Relaxed surfaces of CdTe3 (P-3m1)

Miller indices refer to the conventional cell with roughly a = 4.4 Å, c = 16.4 Å. A slab's termination, or an adsorbate's site, needn't be the most stable one. Unless it was free, the lattice is the bulk crystal's, which may come from another functional.

A (10-14) slab (8 Cd and 24 Te atoms), relaxed in r2SCAN+rVV10 with the first 9 atoms held:
32
Lattice="4.3782 0 0 0 22.2348 0 0 0 25.2895" pbc="T T F"
Te 0 20.526 10.541
Te 2.189 2.057 12.326
Te 0 15.142 12.433
Cd 2.189 13.419 12.554
Te 0 4.349 12.735
Te 2.189 6.498 13.012
Cd 0 19.663 13.193
Te 2.189 17.94 13.314
Te 0 8.79 13.421
Te 0 9.883 7.513
Te 2.189 0.976 7.645
Te 0 14.138 7.804
Te 2.189 12.061 8.132
Cd 0 2.153 8.722
Cd 0 16.039 9.834
Te 0 4.642 9.949
Te 2.189 7.032 9.917
Te 0 9.024 10.244
Te 2.189 17.72 10.341
Cd 2.189 22.138 10.279
Te 2.189 11.271 10.813
Te 2.189 1.371 15.004
Cd 2.189 15.501 15.112
Te 2.189 12.594 15.247
Cd 0 10.882 15.459
Te 0 3.307 15.759
Te 0 20.754 15.827
Te 2.189 5.598 15.875
Te 2.189 18.791 16.371
Te 0 16.51 16.762
Cd 2.189 8.169 16.983
Te 0 9.517 17.912
